Relaxed structures from a DFT study of the hcp Ru(0001) / 3.1 O atoms per nm² / CsCl-type RuAl(110) junction

They can include metastable forms and reference structures, such as a clean host or a free molecule. Learned potentials proposed many of the starting structures, and made any amorphous part.

The stack (Al39O3Ru114), relaxed in r2SCAN under constraints:
156
Lattice="7.231 0 0 2.4955 13.5281 0 0 0 33" pbc="T T F"
Ru 4.129 0.6 6.5
Ru 6.705 1.501 6.5
Ru 2.051 2.403 6.5
Ru 4.628 3.305 6.5
Ru 7.204 4.207 6.5
Ru 2.55 5.109 6.5
Ru 5.127 6.011 6.5
Ru 7.704 6.913 6.5
Ru 3.049 7.815 6.5
Ru 5.626 8.716 6.5
Ru 8.203 9.618 6.5
Ru 3.548 10.52 6.5
Ru 6.125 11.422 6.5
Ru 8.702 12.324 6.5
Ru 4.048 13.226 6.5
Ru 7.23 0.002 8.614
Ru 2.576 0.903 8.614
Ru 5.153 1.805 8.614
Ru 7.73 2.707 8.614
Ru 3.075 3.609 8.614
Ru 5.652 4.511 8.614
Ru 8.229 5.413 8.614
Ru 3.574 6.315 8.614
Ru 6.151 7.217 8.614
Ru 8.728 8.118 8.614
Ru 4.073 9.02 8.614
Ru 6.65 9.922 8.614
Ru 9.227 10.824 8.614
Ru 4.573 11.726 8.614
Ru 7.149 12.628 8.614
Ru 4.121 0.588 10.721
Ru 6.714 1.493 10.737
Ru 2.045 2.4 10.723
Ru 4.633 3.298 10.731
Ru 7.213 4.206 10.731
Ru 2.554 5.114 10.728
Ru 5.134 6.021 10.73
Ru 7.709 6.918 10.737
Ru 3.053 7.826 10.734
Ru 5.631 8.716 10.726
Ru 8.199 9.624 10.74
Ru 3.545 10.519 10.715
Ru 6.121 11.418 10.72
Ru 8.698 12.32 10.718
Ru 4.042 13.223 10.732
Ru 5.156 1.786 12.82
Ru 3.081 3.598 12.832
Ru 5.669 4.496 12.827
Ru 4.565 11.741 12.843
Ru 7.136 12.597 12.848
Ru 2.542 0.902 12.864
Ru 7.725 2.684 12.871
Ru 1.017 5.423 12.856
Ru 3.589 6.333 12.854
Ru 6.18 7.24 12.871
Ru 1.505 8.142 12.851
Ru 4.093 9.039 12.861
Ru 6.644 9.93 12.86
Ru 9.219 10.812 12.87
Ru 9.72 13.523 12.852
Ru 5.201 5.98 14.848
Ru 4.087 0.585 14.88
Ru 2.12 2.385 14.927
Ru 4.626 3.269 14.855
Ru 7.245 4.191 14.86
Ru 2.619 5.085 14.857
Ru 3.067 7.872 14.946
Ru 3.562 10.553 14.936
Ru 8.66 12.332 14.93
Ru 6.654 1.49 14.977
Ru 7.763 6.948 14.957
Ru 5.645 8.731 14.972
Ru 8.194 9.627 15.029
Ru 6.094 11.465 14.987
Ru 4.005 13.245 14.999
O 7.492 4.154 16.898
O 5.262 5.877 16.982
Ru 4.547 1.701 17.103
O 2.884 5.07 17.111
Al 3.673 6.747 17.105
Ru 4.068 9.22 17.085
Ru 2.028 10.815 17.052
Ru 4.451 11.773 17.146
Ru 9.437 13.5 17.146
Al 2.072 0.948 17.243
Al 1.151 5.629 17.189
Al 6.353 7.444 17.2
Ru 1.606 8.258 17.187
Ru 6.696 10.04 17.159
Al 6.967 12.643 17.18
Al 4.499 4.174 17.286
Al 6.896 2.569 17.372
Al 5.574 0.804 19.348
Ru 7.86 6.741 19.345
Ru 5.436 8.436 19.312
Ru 3.129 10.137 19.303
Ru 8.058 11.791 19.284
Ru 5.659 13.518 19.289
Ru 0.751 1.689 19.399
Al 3.137 2.518 19.354
Ru 5.508 3.356 19.436
Ru 3.062 5.094 19.405
Al 7.886 9.291 19.412
Al 5.596 10.985 19.388
Al 3.234 12.675 19.375
Al 5.5 5.889 19.537
Al 3.035 7.635 19.505
Al 7.891 4.207 19.571
Al 1.924 0.814 21.522
Ru 4.316 1.674 21.51
Al 4.296 4.228 21.542
Al 1.881 5.914 21.54
Al 6.707 7.597 21.531
Ru 1.9 8.472 21.536
Al 4.337 9.286 21.531
Ru 6.749 10.139 21.514
Al 9.161 10.996 21.523
Ru 4.361 11.815 21.497
Al 6.787 12.67 21.498
Ru 9.204 13.51 21.507
Al 6.74 2.515 21.558
Ru 1.925 3.356 21.553
Ru 6.711 5.056 21.585
Ru 4.295 6.759 21.554
Al 5.492 0.833 23.651
Ru 0.676 1.678 23.651
Al 3.092 2.524 23.651
Ru 5.507 3.369 23.651
Al 7.923 4.215 23.651
Ru 3.108 5.06 23.651
Al 5.523 5.906 23.651
Ru 7.939 6.751 23.651
Al 3.124 7.597 23.651
Ru 5.539 8.442 23.651
Al 7.955 9.288 23.651
Ru 3.14 10.133 23.651
Al 5.555 10.979 23.651
Ru 7.971 11.824 23.651
Al 3.156 12.67 23.651
Ru 5.571 13.515 23.651
Al 1.876 0.833 25.783
Ru 4.292 1.678 25.783
Al 6.707 2.524 25.783
Ru 1.892 3.369 25.783
Al 4.308 4.215 25.783
Ru 6.723 5.06 25.783
Al 1.908 5.906 25.783
Ru 4.324 6.751 25.783
Al 6.739 7.597 25.783
Ru 1.924 8.442 25.783
Al 4.34 9.288 25.783
Ru 6.755 10.133 25.783
Al 9.171 10.979 25.783
Ru 4.356 11.824 25.783
Al 6.771 12.67 25.783
Ru 9.187 13.515 25.783

The stack (Al39O3Ru114), relaxed in r2SCAN under constraints:
156
Lattice="7.231 0 0 2.4955 13.5281 0 0 0 33" pbc="T T F"
Ru 4.129 0.6 6.5
Ru 6.705 1.501 6.5
Ru 2.051 2.403 6.5
Ru 4.628 3.305 6.5
Ru 7.204 4.207 6.5
Ru 2.55 5.109 6.5
Ru 5.127 6.011 6.5
Ru 7.704 6.913 6.5
Ru 3.049 7.815 6.5
Ru 5.626 8.716 6.5
Ru 8.203 9.618 6.5
Ru 3.548 10.52 6.5
Ru 6.125 11.422 6.5
Ru 8.702 12.324 6.5
Ru 4.048 13.226 6.5
Ru 7.23 0.002 8.614
Ru 2.576 0.903 8.614
Ru 5.153 1.805 8.614
Ru 7.73 2.707 8.614
Ru 3.075 3.609 8.614
Ru 5.652 4.511 8.614
Ru 8.229 5.413 8.614
Ru 3.574 6.315 8.614
Ru 6.151 7.217 8.614
Ru 8.728 8.118 8.614
Ru 4.073 9.02 8.614
Ru 6.65 9.922 8.614
Ru 9.227 10.824 8.614
Ru 4.573 11.726 8.614
Ru 7.149 12.628 8.614
Ru 4.134 0.601 10.729
Ru 6.701 1.513 10.735
Ru 2.05 2.404 10.717
Ru 4.623 3.301 10.733
Ru 7.196 4.204 10.717
Ru 2.546 5.105 10.719
Ru 5.116 5.999 10.723
Ru 7.709 6.908 10.729
Ru 3.045 7.814 10.72
Ru 5.632 8.708 10.733
Ru 8.213 9.618 10.731
Ru 3.557 10.52 10.727
Ru 6.134 11.434 10.74
Ru 8.709 12.326 10.73
Ru 4.059 13.236 10.73
Ru 0.014 0.02 12.828
Ru 8.217 5.416 12.842
Ru 6.16 7.19 12.822
Ru 4.082 9.005 12.833
Ru 6.668 9.911 12.832
Ru 4.592 11.742 12.849
Ru 2.596 0.924 12.871
Ru 5.155 1.808 12.87
Ru 7.707 2.706 12.864
Ru 3.062 3.621 12.85
Ru 5.629 4.478 12.856
Ru 3.541 6.311 12.869
Ru 1.495 8.098 12.869
Ru 2.022 10.837 12.856
Ru 7.189 12.652 12.865
Ru 6.207 11.41 14.845
Ru 2.029 2.446 14.929
Ru 7.174 4.227 14.934
Ru 5.079 6.01 14.893
Ru 3.11 7.802 14.919
Ru 5.633 8.662 14.861
Ru 8.252 9.614 14.858
Ru 3.627 10.496 14.855
Ru 4.082 13.29 14.921
Ru 4.146 0.6 14.979
Ru 6.707 1.501 15.035
Ru 4.564 3.295 15.021
Ru 2.5 5.129 14.988
Ru 7.664 6.909 14.977
Ru 8.782 12.358 14.959
O 8.545 9.592 16.886
Ru 5.566 4.472 17.033
O 6.299 11.324 16.977
Ru 7.585 2.853 17.057
Ru 3.025 3.725 17.149
Ru 8.003 5.432 17.144
Ru 5.645 7.119 17.118
O 3.936 10.486 17.112
Al 4.703 12.171 17.081
Ru 0.229 0.201 17.198
Al 2.674 1.227 17.162
Ru 5.214 1.911 17.179
Al 3.197 6.339 17.217
Al 2.214 11.059 17.204
Al 7.482 12.825 17.229
Al 5.56 9.61 17.278
Al 7.977 8.007 17.371
Ru 3.98 0.306 19.297
Ru 1.625 2.036 19.294
Ru 6.55 3.69 19.284
Ru 4.245 5.389 19.276
Al 6.447 1.147 19.417
Al 4.089 2.857 19.399
Al 1.786 4.551 19.381
Al 6.635 6.233 19.358
Ru 1.829 7.087 19.381
Al 4.206 7.928 19.366
Ru 6.568 8.777 19.423
Ru 4.113 10.499 19.41
Ru 8.911 12.125 19.362
Al 6.546 11.302 19.536
Al 4.064 13.061 19.503
Al 8.949 9.605 19.58
Al 2.873 1.173 21.518
Ru 5.302 2.027 21.506
Al 7.73 2.859 21.516
Ru 2.912 3.707 21.506
Al 5.326 4.556 21.514
Ru 7.747 5.38 21.501
Al 2.961 6.229 21.53
Ru 5.363 7.079 21.513
Al 7.79 7.921 21.55
Al 5.351 9.631 21.54
Al 2.926 11.319 21.543
Al 7.739 13.01 21.522
Ru 0.441 0.342 21.551
Ru 2.976 8.764 21.555
Ru 7.756 10.465 21.588
Ru 5.333 12.166 21.551
Ru 4.089 0.323 23.652
Al 6.504 1.168 23.652
Ru 1.689 2.014 23.652
Al 4.105 2.859 23.652
Ru 6.52 3.705 23.652
Al 1.705 4.55 23.652
Ru 4.121 5.396 23.652
Al 6.536 6.241 23.652
Ru 1.721 7.087 23.652
Al 4.137 7.932 23.652
Ru 6.552 8.778 23.652
Al 8.968 9.623 23.652
Ru 4.153 10.469 23.652
Al 6.568 11.314 23.652
Ru 8.984 12.16 23.652
Al 4.169 13.005 23.652
Ru 0.473 0.323 25.783
Al 2.889 1.168 25.783
Ru 5.305 2.014 25.783
Al 7.72 2.859 25.783
Ru 2.905 3.705 25.783
Al 5.32 4.55 25.783
Ru 7.736 5.396 25.783
Al 2.921 6.241 25.783
Ru 5.336 7.087 25.783
Al 7.752 7.932 25.783
Ru 2.937 8.778 25.783
Al 5.352 9.623 25.783
Ru 7.768 10.469 25.783
Al 2.953 11.314 25.783
Ru 5.368 12.16 25.783
Al 7.784 13.005 25.783

The stack (Al39O3Ru114), relaxed in r2SCAN under constraints:
156
Lattice="7.231 0 0 2.4955 13.5281 0 0 0 33" pbc="T T F"
Ru 4.129 0.6 6.5
Ru 6.705 1.501 6.5
Ru 2.051 2.403 6.5
Ru 4.628 3.305 6.5
Ru 7.204 4.207 6.5
Ru 2.55 5.109 6.5
Ru 5.127 6.011 6.5
Ru 7.704 6.913 6.5
Ru 3.049 7.815 6.5
Ru 5.626 8.716 6.5
Ru 8.203 9.618 6.5
Ru 3.548 10.52 6.5
Ru 6.125 11.422 6.5
Ru 8.702 12.324 6.5
Ru 4.048 13.226 6.5
Ru 7.23 0.002 8.614
Ru 2.576 0.903 8.614
Ru 5.153 1.805 8.614
Ru 7.73 2.707 8.614
Ru 3.075 3.609 8.614
Ru 5.652 4.511 8.614
Ru 8.229 5.413 8.614
Ru 3.574 6.315 8.614
Ru 6.151 7.217 8.614
Ru 8.728 8.118 8.614
Ru 4.073 9.02 8.614
Ru 6.65 9.922 8.614
Ru 9.227 10.824 8.614
Ru 4.573 11.726 8.614
Ru 7.149 12.628 8.614
Ru 4.122 0.595 10.719
Ru 6.691 1.497 10.718
Ru 2.059 2.406 10.726
Ru 4.63 3.314 10.723
Ru 7.215 4.209 10.724
Ru 2.568 5.111 10.737
Ru 5.141 6.015 10.732
Ru 7.72 6.926 10.739
Ru 3.055 7.819 10.73
Ru 5.633 8.729 10.734
Ru 8.201 9.618 10.729
Ru 3.539 10.524 10.736
Ru 6.118 11.419 10.719
Ru 8.686 12.309 10.73
Ru 4.036 13.213 10.717
Ru 2.557 0.895 12.822
Ru 0.509 2.691 12.819
Ru 5.682 4.52 12.848
Ru 1.035 5.438 12.833
Ru 6.186 7.233 12.841
Ru 4.078 9.033 12.84
Ru 9.699 13.484 12.826
Ru 5.11 1.79 12.851
Ru 3.097 3.613 12.867
Ru 3.616 6.334 12.86
Ru 1.517 8.118 12.876
Ru 6.637 9.925 12.891
Ru 9.211 10.823 12.877
Ru 4.539 11.721 12.866
Ru 7.117 12.635 12.852
Ru 6.665 1.438 14.828
Ru 7.316 4.234 14.827
Ru 2.035 2.381 14.898
Ru 4.722 3.317 14.887
Ru 2.63 5.157 14.886
Ru 5.247 6.055 14.924
Ru 7.784 6.917 14.949
Ru 6.068 11.438 14.944
Ru 3.989 13.237 14.94
Ru 4.057 0.623 14.996
Ru 3.107 7.826 14.957
Ru 5.632 8.758 14.963
Ru 8.183 9.601 14.969
Ru 3.509 10.523 15.025
Ru 8.601 12.312 15.005
O 3.012 5.146 16.94
O 5.445 3.307 16.969
Ru 9.541 13.441 17.039
Ru 2.226 0.95 17.149
Al 7.14 2.397 17.082
Ru 6.532 7.519 17.135
Ru 4.362 11.852 17.062
Ru 7.006 12.656 17.147
O 7.8 4.089 17.151
Al 6.226 5.018 17.185
Al 4.033 6.593 17.218
Al 1.776 8.247 17.181
Ru 4.207 9.202 17.162
Al 6.668 10.089 17.177
Ru 9.207 10.915 17.16
Al 4.562 1.733 17.322
Al 2.339 3.566 17.265
Ru 5.72 0.844 19.289
Ru 7.984 9.272 19.27
Ru 5.6 11.003 19.28
Ru 3.283 12.651 19.287
Ru 3.195 2.53 19.389
Ru 7.946 4.188 19.404
Ru 5.54 5.925 19.355
Al 7.952 6.748 19.368
Ru 3.141 7.583 19.356
Al 5.567 8.473 19.386
Al 3.193 10.116 19.399
Al 8.05 11.815 19.393
Al 5.747 13.515 19.361
Al 0.86 1.636 19.467
Al 5.534 3.387 19.538
Al 3.158 5.056 19.503
Ru 1.976 0.797 21.522
Al 4.401 1.672 21.52
Ru 6.803 2.517 21.539
Al 1.968 3.363 21.529
Al 6.771 5.063 21.519
Ru 1.937 5.907 21.524
Al 4.36 6.752 21.53
Ru 6.794 7.604 21.508
Al 1.966 8.449 21.501
Ru 4.411 9.289 21.509
Al 6.832 10.132 21.487
Ru 9.255 10.985 21.489
Al 4.454 11.803 21.506
Ru 6.859 12.671 21.493
Al 9.274 13.514 21.521
Ru 4.367 4.218 21.567
Ru 5.564 0.831 23.637
Al 0.749 1.676 23.637
Ru 3.164 2.522 23.637
Al 5.58 3.367 23.637
Ru 7.996 4.213 23.637
Al 3.18 5.058 23.637
Ru 5.596 5.904 23.637
Al 8.012 6.749 23.637
Ru 3.196 7.595 23.637
Al 5.612 8.44 23.637
Ru 8.028 9.286 23.637
Al 3.212 10.131 23.637
Ru 5.628 10.977 23.637
Al 8.044 11.822 23.637
Ru 3.228 12.668 23.637
Al 5.644 13.513 23.637
Ru 1.949 0.831 25.768
Al 4.364 1.676 25.768
Ru 6.78 2.522 25.768
Al 1.965 3.367 25.768
Ru 4.38 4.213 25.768
Al 6.796 5.058 25.768
Ru 1.98 5.904 25.768
Al 4.396 6.749 25.768
Ru 6.812 7.595 25.768
Al 1.996 8.44 25.768
Ru 4.412 9.286 25.768
Al 6.828 10.131 25.768
Ru 9.243 10.977 25.768
Al 4.428 11.822 25.768
Ru 6.844 12.668 25.768
Al 9.259 13.513 25.768

The stack (Al39O3Ru114), relaxed in r2SCAN under constraints:
156
Lattice="7.231 0 0 2.4955 13.5281 0 0 0 33" pbc="T T F"
Ru 4.129 0.6 6.5
Ru 6.705 1.501 6.5
Ru 2.051 2.403 6.5
Ru 4.628 3.305 6.5
Ru 7.204 4.207 6.5
Ru 2.55 5.109 6.5
Ru 5.127 6.011 6.5
Ru 7.704 6.913 6.5
Ru 3.049 7.815 6.5
Ru 5.626 8.716 6.5
Ru 8.203 9.618 6.5
Ru 3.548 10.52 6.5
Ru 6.125 11.422 6.5
Ru 8.702 12.324 6.5
Ru 4.048 13.226 6.5
Ru 7.23 0.002 8.614
Ru 2.576 0.903 8.614
Ru 5.153 1.805 8.614
Ru 7.73 2.707 8.614
Ru 3.075 3.609 8.614
Ru 5.652 4.511 8.614
Ru 8.229 5.413 8.614
Ru 3.574 6.315 8.614
Ru 6.151 7.217 8.614
Ru 8.728 8.118 8.614
Ru 4.073 9.02 8.614
Ru 6.65 9.922 8.614
Ru 9.227 10.824 8.614
Ru 4.573 11.726 8.614
Ru 7.149 12.628 8.614
Ru 4.121 0.601 10.735
Ru 6.692 1.496 10.742
Ru 2.035 2.39 10.728
Ru 4.618 3.288 10.733
Ru 7.18 4.19 10.717
Ru 2.554 5.103 10.707
Ru 5.118 6.004 10.713
Ru 7.706 6.909 10.702
Ru 3.068 7.818 10.724
Ru 5.63 8.727 10.72
Ru 8.215 9.64 10.739
Ru 3.557 10.522 10.729
Ru 8.698 12.329 10.738
Ru 4.043 13.237 10.742
Ru 6.133 11.439 10.753
Ru 3.048 3.591 12.823
Ru 5.606 4.499 12.846
Ru 8.218 5.39 12.794
Ru 3.578 6.316 12.848
Ru 6.157 7.212 12.798
Ru 1.521 8.121 12.788
Ru 6.67 9.929 12.844
Ru 4.572 11.737 12.844
Ru 7.215 0.007 12.872
Ru 2.551 0.903 12.906
Ru 5.135 1.81 12.896
Ru 7.686 2.685 12.863
Ru 4.108 9.025 12.861
Ru 2.028 10.831 12.882
Ru 7.157 12.632 12.902
Ru 7.709 6.948 14.769
Ru 7.14 4.245 14.913
Ru 2.53 5.103 14.886
Ru 5.114 6.043 14.892
Ru 3.049 7.864 14.856
Ru 5.743 8.718 14.909
Ru 8.287 9.586 14.923
Ru 6.153 11.45 14.95
Ru 4.099 0.603 14.991
Ru 6.658 1.537 15.038
Ru 1.987 2.432 14.96
Ru 4.537 3.324 15.016
Ru 3.625 10.5 14.971
Ru 8.707 12.284 15.025
Ru 4.058 13.23 14.982
Al 8.161 5.377 16.959
Ru 7.533 2.858 17.107
Ru 5.466 4.516 17.078
Al 3.537 6.352 17.093
Ru 7.255 10.378 17.125
Ru 0.147 0.243 17.157
Al 2.601 1.1 17.187
Ru 5.132 1.974 17.174
Ru 2.957 3.687 17.158
Al 7.472 7.946 17.157
Al 4.821 9.513 17.178
Al 2.508 11.1 17.201
Ru 4.925 12.056 17.158
Al 7.426 12.893 17.226
O 1.81 6.985 17.379
O 6.675 6.283 17.61
O 4.315 7.876 17.695
Ru 3.811 0.225 19.307
Ru 1.436 1.9 19.298
Ru 6.321 3.546 19.326
Ru 8.701 12.025 19.299
Al 6.247 1.017 19.403
Al 3.883 2.706 19.421
Al 1.555 4.355 19.438
Ru 3.945 5.194 19.356
Al 6.308 6.122 19.412
Ru 6.345 8.74 19.368
Al 8.7 9.532 19.391
Ru 3.875 10.407 19.389
Al 6.277 11.247 19.384
Al 3.883 12.919 19.391
Ru 1.568 6.944 19.507
Al 3.93 7.823 19.482
Ru 0.236 0.205 21.501
Al 2.66 1.036 21.508
Ru 5.08 1.896 21.506
Al 7.509 2.73 21.523
Ru 2.685 3.559 21.531
Al 5.108 4.428 21.534
Ru 7.529 5.277 21.483
Ru 5.123 6.968 21.497
Al 7.497 7.828 21.532
Ru 2.686 8.655 21.513
Al 5.097 9.506 21.523
Ru 7.512 10.355 21.503
Al 2.675 11.206 21.519
Ru 5.119 12.047 21.513
Al 7.537 12.885 21.488
Al 2.74 6.093 21.559
Ru 3.858 0.203 23.635
Al 6.274 1.049 23.635
Ru 1.458 1.894 23.635
Al 3.874 2.74 23.635
Ru 6.289 3.585 23.635
Al 1.474 4.431 23.635
Ru 3.89 5.276 23.635
Al 6.305 6.122 23.635
Ru 1.49 6.967 23.635
Al 3.906 7.813 23.635
Ru 6.321 8.658 23.635
Al 8.737 9.504 23.635
Ru 3.922 10.349 23.635
Al 6.337 11.195 23.635
Ru 8.753 12.04 23.635
Al 3.938 12.886 23.635
Ru 0.242 0.203 25.766
Al 2.658 1.049 25.766
Ru 5.074 1.894 25.766
Al 7.489 2.74 25.766
Ru 2.674 3.585 25.766
Al 5.09 4.431 25.766
Ru 7.505 5.276 25.766
Al 2.69 6.122 25.766
Ru 5.106 6.967 25.766
Al 7.521 7.813 25.766
Ru 2.706 8.658 25.766
Al 5.122 9.504 25.766
Ru 7.537 10.349 25.766
Al 2.722 11.195 25.766
Ru 5.138 12.04 25.766
Al 7.553 12.886 25.766

The stack (Al39O3Ru114), relaxed in r2SCAN under constraints:
156
Lattice="7.231 0 0 2.4955 13.5281 0 0 0 33" pbc="T T F"
Ru 4.129 0.6 6.5
Ru 6.705 1.501 6.5
Ru 2.051 2.403 6.5
Ru 4.628 3.305 6.5
Ru 7.204 4.207 6.5
Ru 2.55 5.109 6.5
Ru 5.127 6.011 6.5
Ru 7.704 6.913 6.5
Ru 3.049 7.815 6.5
Ru 5.626 8.716 6.5
Ru 8.203 9.618 6.5
Ru 3.548 10.52 6.5
Ru 6.125 11.422 6.5
Ru 8.702 12.324 6.5
Ru 4.048 13.226 6.5
Ru 7.23 0.002 8.614
Ru 2.576 0.903 8.614
Ru 5.153 1.805 8.614
Ru 7.73 2.707 8.614
Ru 3.075 3.609 8.614
Ru 5.652 4.511 8.614
Ru 8.229 5.413 8.614
Ru 3.574 6.315 8.614
Ru 6.151 7.217 8.614
Ru 8.728 8.118 8.614
Ru 4.073 9.02 8.614
Ru 6.65 9.922 8.614
Ru 9.227 10.824 8.614
Ru 4.573 11.726 8.614
Ru 7.149 12.628 8.614
Ru 4.125 0.589 10.715
Ru 6.697 1.499 10.72
Ru 2.055 2.405 10.728
Ru 4.633 3.316 10.721
Ru 7.218 4.207 10.725
Ru 2.56 5.12 10.736
Ru 5.137 6.017 10.729
Ru 7.717 6.925 10.739
Ru 3.054 7.82 10.73
Ru 5.63 8.731 10.732
Ru 8.201 9.622 10.728
Ru 3.541 10.527 10.741
Ru 6.118 11.418 10.717
Ru 8.691 12.312 10.732
Ru 4.033 13.211 10.715
Ru 2.56 0.877 12.806
Ru 5.124 1.782 12.832
Ru 0.508 2.695 12.838
Ru 3.087 3.631 12.845
Ru 5.693 4.528 12.839
Ru 1.021 5.438 12.843
Ru 6.178 7.236 12.835
Ru 4.077 9.034 12.842
Ru 7.129 12.621 12.848
Ru 9.706 13.499 12.834
Ru 3.607 6.336 12.862
Ru 1.51 8.122 12.872
Ru 6.634 9.923 12.89
Ru 9.216 10.83 12.884
Ru 4.539 11.733 12.884
Ru 4.705 3.326 14.825
Ru 6.653 1.465 14.872
Ru 2.103 2.377 14.886
Ru 7.303 4.226 14.865
Ru 2.585 5.176 14.89
Ru 5.227 6.051 14.921
Ru 7.752 6.928 14.947
Ru 3.091 7.826 14.948
Ru 6.085 11.425 14.947
Ru 4.069 0.579 14.968
Ru 5.63 8.742 14.971
Ru 8.189 9.612 14.954
Ru 3.52 10.516 15.033
Ru 8.638 12.317 15.017
Ru 3.991 13.255 14.976
Al 0.57 2.329 16.914
O 4.9 3.419 16.936
O 2.817 5.201 16.977
Al 5.043 1.578 17.106
Al 3.051 3.467 17.07
O 7.552 4.04 17.12
Ru 6.463 7.421 17.148
Ru 4.383 11.805 17.089
Ru 7.051 12.555 17.145
Ru 9.608 13.446 17.098
Ru 2.52 0.837 17.154
Al 6.024 4.898 17.175
Al 3.954 6.58 17.207
Al 1.712 8.223 17.176
Ru 4.165 9.148 17.165
Al 6.652 9.999 17.176
Ru 9.221 10.893 17.163
Ru 5.593 0.715 19.329
Ru 3.059 2.372 19.319
Ru 7.848 4.055 19.345
Ru 7.91 9.156 19.283
Ru 5.538 10.87 19.288
Ru 3.213 12.521 19.328
Ru 5.439 5.812 19.363
Al 7.861 6.629 19.359
Ru 3.057 7.476 19.371
Al 5.489 8.356 19.388
Al 3.116 9.997 19.403
Al 7.989 11.683 19.414
Al 5.673 13.342 19.429
Al 0.705 1.506 19.494
Al 3.047 4.927 19.489
Al 5.435 3.254 19.565
Ru 1.884 0.683 21.524
Al 4.297 1.557 21.516
Al 1.871 3.242 21.508
Al 6.689 4.932 21.501
Ru 1.847 5.782 21.512
Al 4.271 6.63 21.538
Ru 6.709 7.476 21.508
Al 1.88 8.326 21.51
Ru 4.33 9.167 21.513
Al 6.755 10.006 21.498
Ru 9.18 10.86 21.502
Al 4.381 11.679 21.523
Ru 6.783 12.543 21.516
Al 9.187 13.393 21.532
Ru 6.71 2.399 21.551
Ru 4.269 4.097 21.562
Ru 5.478 0.707 23.64
Al 0.663 1.553 23.64
Ru 3.078 2.398 23.64
Al 5.494 3.244 23.64
Ru 7.91 4.089 23.64
Al 3.094 4.935 23.64
Ru 5.51 5.78 23.64
Al 7.926 6.626 23.64
Ru 3.11 7.471 23.64
Al 5.526 8.317 23.64
Ru 7.942 9.162 23.64
Al 3.126 10.008 23.64
Ru 5.542 10.853 23.64
Al 7.958 11.699 23.64
Ru 3.142 12.544 23.64
Al 5.558 13.39 23.64
Ru 1.863 0.707 25.771
Al 4.278 1.553 25.771
Ru 6.694 2.398 25.771
Al 1.879 3.244 25.771
Ru 4.294 4.089 25.771
Al 6.71 4.935 25.771
Ru 1.894 5.78 25.771
Al 4.31 6.626 25.771
Ru 6.726 7.471 25.771
Al 1.91 8.317 25.771
Ru 4.326 9.162 25.771
Al 6.742 10.008 25.771
Ru 9.157 10.853 25.771
Al 4.342 11.699 25.771
Ru 6.758 12.544 25.771
Al 9.173 13.39 25.771
